Relaxed structures: F-43m ZnSe(110) on Pbam PbZrO3(100)

4 cells of ZnSe(110) on 1 of PbZrO3(100), with [1-10] along [001]; the film is strained by +4.6% and +2.6% in the plane and −2.3% along its normal. The learned potential PET-MAD placed the film on the substrate, for up to three pairs of terminations. DFT then relaxed up to 6 Å on each side of the interface, with the rest of the substrate held and the rest of the film rigid, and the same atoms of each slab alone.

The interface (84 O, 28 Pb, 40 Se, 40 Zn and 28 Zr atoms), relaxed in r2SCAN+rVV10:
220
Lattice="8.193 0 0 0 11.8044 0 0 0 56" pbc="T T F"
O 0.007 1.377 7.576
O 4.104 1.502 7.631
Zr 2.041 1.475 8.169
Zr 6.163 1.473 8.169
Pb 8.182 10.057 8.253
Pb 4.089 4.586 8.443
O 2.058 3.02 9.28
O 6.141 3.011 9.289
O 6.246 11.742 9.365
O 1.964 11.758 9.381
O 2.587 5.87 9.572
O 5.597 5.867 9.572
O 1.409 8.964 9.555
O 6.775 8.955 9.556
Pb 4.096 7.162 10.719
Pb 8.192 7.52 10.655
O 4.095 3.99 10.918
O 8.192 4.584 10.914
Zr 2.071 10.354 10.929
Zr 6.12 10.352 10.93
Zr 1.996 4.463 10.957
Zr 6.194 4.461 10.956
O 4.096 9.983 11.049
Pb 8.191 1.55 11.197
Pb 4.093 1.709 11.267
O 0 10.818 11.341
O 1.896 2.721 12.186
O 6.296 2.724 12.19
O 2.292 5.879 12.441
O 5.897 5.881 12.44
O 1.703 8.872 12.457
O 6.491 8.872 12.456
O 2.407 11.7 12.503
O 5.786 11.702 12.498
O 0 1.11 13.577
Pb 0 10.284 13.633
Pb 4.096 10.354 13.59
O 4.096 1.858 13.72
Zr 2.051 7.371 13.822
Zr 6.142 7.371 13.822
Zr 2.051 1.469 13.921
Zr 6.142 1.469 13.921
O 4.096 7.76 14.023
Pb 0 4.382 14.11
Pb 4.096 4.452 14.153
O 0 7.013 14.166
O 1.786 3.086 15.16
O 6.407 3.086 15.16
O 2.232 0 15.342
O 5.961 0 15.342
O 2.439 5.902 15.342
O 5.754 5.902 15.342
O 1.786 8.718 15.523
O 6.407 8.718 15.523
O 0 4.792 16.518
Pb 4.096 7.352 16.53
Pb 0 7.422 16.573
O 4.096 4.045 16.66
Zr 2.051 10.335 16.762
Zr 6.142 10.335 16.762
Zr 2.051 4.433 16.862
Zr 6.142 4.433 16.862
O 4.096 9.947 16.963
Pb 0 1.52 17.05
Pb 4.096 1.45 17.093
O 0 10.694 17.106
O 1.786 2.816 18.1
O 6.407 2.816 18.1
O 2.439 0 18.282
O 5.754 0 18.282
O 2.232 5.902 18.282
O 5.961 5.902 18.282
O 1.786 8.989 18.464
O 6.407 8.989 18.464
O 0 1.11 19.458
Pb 0 10.284 19.513
Pb 4.096 10.354 19.471
O 4.096 1.858 19.601
Zr 2.051 7.371 19.702
Zr 6.142 7.371 19.702
Zr 2.051 1.469 19.802
Zr 6.142 1.469 19.802
O 4.096 7.76 19.904
Pb 0 4.382 19.991
Pb 4.096 4.452 20.034
O 0 7.013 20.046
O 1.786 3.086 21.041
O 6.407 3.086 21.041
O 2.232 0 21.222
O 5.961 0 21.222
O 2.439 5.902 21.222
O 5.754 5.902 21.222
O 1.786 8.718 21.404
O 6.407 8.718 21.404
O 0 4.792 22.398
Pb 4.096 7.352 22.411
O 4.096 4.045 22.541
Pb 0 7.422 22.454
Zr 2.051 10.335 22.642
Zr 6.142 10.335 22.642
Zr 2.051 4.433 22.742
Zr 6.142 4.433 22.742
O 4.096 9.947 22.844
Pb 4.096 1.338 22.893
Pb 0 1.451 23.002
O 0 10.63 22.995
O 2.384 0.126 24.041
O 5.809 0.126 24.041
O 1.666 2.947 24.131
O 6.527 2.947 24.132
O 2.249 5.929 24.137
O 5.944 5.929 24.136
O 1.894 9.113 24.4
O 6.3 9.113 24.4
O 0 0.97 25.289
Pb 4.097 10.055 25.292
O 4.097 7.777 25.439
Pb 0 10.221 25.369
O 4.097 1.835 25.531
Zr 2.09 1.465 25.645
Zr 6.104 1.465 25.645
Zr 2.017 7.349 25.604
Zr 6.177 7.349 25.603
O 0 7.376 25.75
Pb 4.096 4.66 25.807
Pb 0 4.249 25.855
O 1.425 2.862 26.978
O 6.768 2.862 26.978
O 2.622 5.971 26.999
O 5.572 5.971 26.999
O 1.962 0.038 27.204
O 6.233 0.038 27.204
O 2.262 8.843 27.283
O 5.932 8.842 27.282
Pb 4.097 7.12 28.249
Pb 0 1.687 28.264
Zr 2.076 10.342 28.42
Zr 6.119 10.341 28.42
O 0.001 10.503 29.049
O 4.098 10.541 29.096
Se 2.051 2.8 30.759
Se 6.146 2.8 30.759
Se 2.049 8.624 30.879
Se 6.147 8.624 30.879
Zn 0.002 9.95 30.953
Zn 4.098 9.968 30.999
Zn 0.002 3.906 31.388
Zn 4.098 3.897 31.36
Zn 2.044 1.305 32.724
Zn 6.153 1.305 32.724
Se 0.002 11.688 32.727
Se 4.099 11.703 32.748
Se 0.002 5.803 32.844
Se 4.099 5.797 32.826
Zn 2.05 7.22 32.837
Zn 6.147 7.22 32.837
Se 2.05 2.815 34.723
Se 6.148 2.815 34.723
Zn 0.002 10.198 34.706
Zn 4.099 10.197 34.712
Zn 0.002 4.242 34.779
Zn 4.099 4.243 34.774
Se 2.051 8.757 34.757
Se 6.146 8.757 34.757
Zn 2.051 1.321 36.682
Zn 6.148 1.321 36.682
Se 0.002 5.788 36.682
Se 4.099 5.788 36.682
Zn 2.051 7.223 36.682
Zn 6.148 7.223 36.682
Se 0.002 11.691 36.682
Se 4.099 11.691 36.682
Se 2.051 2.837 38.631
Se 6.147 2.837 38.631
Zn 0.003 4.272 38.631
Zn 4.099 4.272 38.631
Se 2.051 8.739 38.631
Se 6.147 8.739 38.631
Zn 0.003 10.175 38.631
Zn 4.099 10.175 38.631
Zn 2.051 1.321 40.581
Zn 6.148 1.321 40.581
Se 0.002 5.788 40.58
Se 4.099 5.788 40.58
Zn 2.051 7.223 40.581
Zn 6.148 7.223 40.581
Se 0.002 11.691 40.58
Se 4.099 11.691 40.58
Se 2.051 2.837 42.529
Se 6.147 2.837 42.529
Zn 0.003 4.272 42.53
Zn 4.099 4.272 42.53
Se 2.051 8.739 42.529
Se 6.147 8.739 42.529
Zn 0.003 10.175 42.53
Zn 4.099 10.175 42.53
Zn 2.054 1.313 44.454
Zn 6.15 1.313 44.454
Se 0.003 5.773 44.487
Se 4.1 5.773 44.487
Zn 2.054 7.216 44.454
Zn 6.15 7.216 44.454
Se 0.003 11.675 44.487
Se 4.1 11.675 44.487
Se 2.052 2.835 46.426
Se 6.148 2.835 46.426
Se 2.052 8.737 46.426
Se 6.148 8.737 46.426
Zn 0.006 4.268 46.485
Zn 4.103 4.268 46.485
Zn 0.006 10.17 46.485
Zn 4.103 10.17 46.485
Zn 2.05 0.9 47.867
Zn 6.146 0.9 47.867
Zn 2.05 6.802 47.867
Zn 6.146 6.802 47.867
Se 0.003 5.691 48.467
Se 4.099 5.691 48.467
Se 0.003 11.593 48.467
Se 4.099 11.593 48.467

The strained slab of F-43m ZnSe(110) alone (40 Se and 40 Zn atoms), relaxed in r2SCAN+rVV10:
80
Lattice="8.193 0 0 0 11.8044 0 0 0 32" pbc="T T F"
Se 2.05 2.732 7.142
Se 6.144 2.73 7.138
Se 2.049 8.635 7.14
Se 6.145 8.633 7.138
Zn 4.096 3.842 7.74
Zn 8.191 3.841 7.742
Zn 4.096 9.743 7.742
Zn 8.192 9.743 7.742
Zn 2.053 1.308 9.122
Zn 6.15 1.307 9.12
Zn 2.054 7.211 9.121
Zn 6.149 7.209 9.12
Se 0.003 5.778 9.183
Se 4.098 5.776 9.183
Se 0.003 11.679 9.184
Se 4.098 11.68 9.183
Se 2.05 2.812 11.12
Se 6.147 2.811 11.119
Se 2.051 8.714 11.12
Se 6.146 8.713 11.119
Zn 0.004 4.254 11.152
Zn 4.101 4.253 11.152
Zn 0.004 10.155 11.152
Zn 4.101 10.156 11.152
Zn 2.05 1.314 13.077
Zn 6.146 1.314 13.077
Se 0.001 5.781 13.077
Se 4.097 5.781 13.077
Zn 2.05 7.216 13.077
Zn 6.146 7.216 13.077
Se 0.001 11.683 13.077
Se 4.097 11.683 13.077
Se 2.049 2.83 15.026
Se 6.146 2.83 15.026
Zn 0.002 4.265 15.026
Zn 4.098 4.265 15.026
Se 2.049 8.732 15.026
Se 6.146 8.732 15.026
Zn 0.002 10.167 15.026
Zn 4.098 10.167 15.026
Zn 2.05 1.314 16.975
Zn 6.146 1.314 16.975
Se 0.001 5.781 16.975
Se 4.097 5.781 16.975
Zn 2.05 7.216 16.975
Zn 6.146 7.216 16.975
Se 0.001 11.683 16.975
Se 4.097 11.683 16.975
Se 2.049 2.83 18.924
Se 6.146 2.83 18.924
Zn 0.002 4.265 18.924
Zn 4.098 4.265 18.924
Se 2.049 8.732 18.924
Se 6.146 8.732 18.924
Zn 0.002 10.167 18.924
Zn 4.098 10.167 18.924
Zn 2.053 1.306 20.849
Zn 6.149 1.306 20.849
Zn 2.053 7.208 20.849
Zn 6.149 7.208 20.849
Se 0.002 5.765 20.882
Se 4.098 5.765 20.882
Se 0.002 11.668 20.882
Se 4.098 11.668 20.882
Se 2.05 2.827 22.821
Se 6.147 2.827 22.821
Se 2.05 8.73 22.821
Se 6.147 8.73 22.821
Zn 0.005 4.26 22.88
Zn 4.102 4.26 22.88
Zn 0.005 10.163 22.88
Zn 4.102 10.163 22.88
Zn 2.048 0.892 24.262
Zn 6.145 0.892 24.262
Zn 2.048 6.794 24.262
Zn 6.145 6.794 24.262
Se 0.001 5.683 24.862
Se 4.098 5.683 24.862
Se 0.001 11.586 24.862
Se 4.098 11.586 24.862

The interface (84 O, 28 Pb, 40 Se, 40 Zn and 28 Zr atoms), relaxed in r2SCAN+rVV10:
220
Lattice="8.193 0 0 0 11.8044 0 0 0 53.76" pbc="T T F"
O 0.011 1.425 6.516
O 4.096 1.377 6.579
Zr 2.069 1.296 7.131
Zr 6.126 1.264 7.119
Pb 8.155 4.048 7.274
Pb 4.178 4.566 7.334
Pb 8.129 7.485 7.98
O 6.296 2.93 8.097
O 1.898 2.95 8.143
O 2.515 5.718 8.317
O 5.842 5.673 8.296
O 2.061 11.709 8.407
O 6.102 11.785 8.494
O 6.601 8.797 8.6
O 1.728 8.575 8.825
O 0.02 4.567 9.493
Pb 3.655 7.378 9.467
O 4.118 3.993 9.714
Zr 2.071 4.438 9.939
Zr 6.157 10.19 9.88
Zr 1.995 10.26 9.9
Zr 6.132 4.52 9.967
O 4.073 9.98 10.054
Pb 8.167 1.464 10.215
Pb 4.146 1.39 10.256
O 8.188 10.736 10.326
O 6.383 2.796 11.16
O 1.809 2.853 11.212
O 2.296 5.982 11.253
O 2.432 0.032 11.369
O 5.747 0.02 11.386
O 5.976 5.851 11.426
O 6.354 9.026 11.628
O 1.865 9.049 11.662
O 0 1.11 12.553
Pb 0 10.284 12.608
Pb 4.096 10.354 12.566
O 4.096 1.858 12.695
Zr 2.051 7.371 12.797
Zr 6.142 7.371 12.797
Zr 2.051 1.469 12.897
Zr 6.142 1.469 12.897
O 4.096 7.76 12.999
Pb 0 4.382 13.086
Pb 4.096 4.452 13.129
O 0 7.013 13.141
O 1.786 3.086 14.135
O 6.407 3.086 14.135
O 2.232 0 14.317
O 5.961 0 14.317
O 2.439 5.902 14.317
O 5.754 5.902 14.317
O 1.786 8.718 14.499
O 6.407 8.718 14.499
O 0 4.792 15.493
Pb 0 7.422 15.549
Pb 4.096 7.352 15.506
O 4.096 4.045 15.636
Zr 2.051 10.335 15.737
Zr 6.142 10.335 15.737
Zr 2.051 4.433 15.837
Zr 6.142 4.433 15.837
O 4.096 9.947 15.939
Pb 0 1.52 16.026
Pb 4.096 1.45 16.069
O 0 10.694 16.082
O 1.786 2.816 17.076
O 6.407 2.816 17.076
O 2.439 0 17.257
O 5.754 0 17.257
O 2.232 5.902 17.257
O 5.961 5.902 17.257
O 1.786 8.989 17.439
O 6.407 8.989 17.439
O 0 1.11 18.433
Pb 4.096 10.354 18.446
Pb 0 10.284 18.489
O 4.096 1.858 18.576
Zr 2.051 7.371 18.678
Zr 6.142 7.371 18.678
Zr 2.051 1.469 18.777
Zr 6.142 1.469 18.777
O 4.096 7.76 18.879
Pb 0 4.382 18.966
Pb 4.096 4.452 19.009
O 0 7.013 19.022
O 1.786 3.086 20.016
O 6.407 3.086 20.016
O 2.232 0 20.198
O 5.961 0 20.198
O 2.439 5.902 20.198
O 5.754 5.902 20.198
O 1.786 8.718 20.379
O 6.407 8.718 20.379
O 0 4.792 21.374
Pb 0 7.422 21.429
Pb 4.096 7.352 21.386
O 4.096 4.045 21.516
Zr 2.051 10.335 21.618
Zr 6.142 10.335 21.618
Zr 2.051 4.433 21.718
Zr 6.142 4.433 21.718
O 4.096 9.947 21.819
Pb 8.164 1.515 21.949
Pb 4.041 1.427 21.994
O 0.002 10.612 21.98
O 1.801 2.781 22.905
O 5.754 0.023 23.098
O 6.503 2.914 23.068
O 6.006 5.98 23.061
O 2.423 11.794 23.129
O 2.286 5.82 23.254
O 1.896 8.995 23.331
O 6.324 9.064 23.383
Pb 4.119 10.341 24.247
O 8.179 1.043 24.263
Pb 8.187 10.257 24.342
O 4.061 1.796 24.468
Zr 6.114 7.34 24.494
Zr 2.044 7.371 24.579
Zr 1.986 1.439 24.693
Zr 6.108 1.5 24.735
O 4.129 7.75 24.807
O 0.009 7.37 24.87
Pb 7.935 4.226 24.972
Pb 3.542 4.352 25.049
O 1.739 3.16 25.68
O 6.566 2.913 25.979
O 6.065 11.694 26.065
O 2.124 11.777 26.137
O 2.401 6.05 26.161
O 6.059 6.139 26.2
O 2.02 8.864 26.321
O 6.382 8.847 26.416
Pb 4.092 7.192 27.143
Pb 7.883 7.114 27.171
Zr 2.082 10.391 27.447
Zr 6.203 10.437 27.474
O 4.146 10.304 28.099
O 0.049 10.415 28.154
Se 2.115 1.867 29.496
Se 6.198 1.851 29.492
Se 2.082 8.085 29.73
Se 6.215 8.11 29.782
Zn 4.13 9.427 29.885
Zn 0.067 9.473 29.909
Zn 0.056 2.99 30.055
Zn 4.161 2.999 30.088
Se 0.06 4.984 31.491
Se 4.155 5 31.498
Zn 2.113 0.613 31.609
Zn 6.199 0.61 31.609
Zn 6.214 6.45 31.573
Zn 2.099 6.466 31.551
Se 0.062 11.034 31.745
Se 4.154 11.013 31.717
Se 2.107 7.953 33.547
Se 2.11 2.132 33.567
Se 6.201 2.131 33.566
Zn 0.059 3.552 33.551
Zn 4.155 3.557 33.553
Se 6.204 7.955 33.552
Zn 0.06 9.395 33.579
Zn 4.153 9.398 33.574
Zn 2.107 0.579 35.504
Zn 6.204 0.579 35.504
Se 0.058 5.046 35.504
Se 4.155 5.046 35.504
Zn 2.107 6.481 35.504
Zn 6.204 6.481 35.504
Se 0.058 10.948 35.504
Se 4.155 10.948 35.504
Se 2.107 2.095 37.453
Se 6.203 2.095 37.453
Zn 0.059 3.53 37.453
Zn 4.155 3.53 37.453
Se 2.107 7.997 37.453
Se 6.203 7.997 37.453
Zn 0.059 9.432 37.453
Zn 4.155 9.432 37.453
Zn 2.107 0.579 39.402
Zn 6.204 0.579 39.402
Se 0.058 5.046 39.402
Se 4.155 5.046 39.402
Zn 2.107 6.481 39.402
Zn 6.204 6.481 39.402
Se 0.058 10.948 39.402
Se 4.155 10.948 39.402
Se 2.107 2.095 41.351
Se 6.203 2.095 41.351
Zn 0.059 3.53 41.352
Zn 4.155 3.53 41.352
Se 2.107 7.997 41.351
Se 6.203 7.997 41.351
Zn 0.059 9.432 41.352
Zn 4.155 9.432 41.352
Zn 2.11 0.571 43.276
Zn 6.207 0.571 43.276
Se 0.059 5.03 43.309
Se 4.156 5.03 43.309
Zn 2.11 6.473 43.276
Zn 6.207 6.473 43.276
Se 0.059 10.933 43.309
Se 4.156 10.933 43.309
Se 2.108 2.092 45.248
Se 6.205 2.092 45.248
Se 2.108 7.995 45.248
Se 6.205 7.995 45.248
Zn 0.063 3.525 45.307
Zn 4.159 3.525 45.307
Zn 0.063 9.428 45.307
Zn 4.159 9.428 45.307
Zn 2.106 0.157 46.689
Zn 6.202 0.157 46.689
Zn 2.106 6.059 46.689
Zn 6.202 6.059 46.689
Se 0.059 4.948 47.289
Se 4.155 4.948 47.289
Se 0.059 10.851 47.289
Se 4.155 10.851 47.289
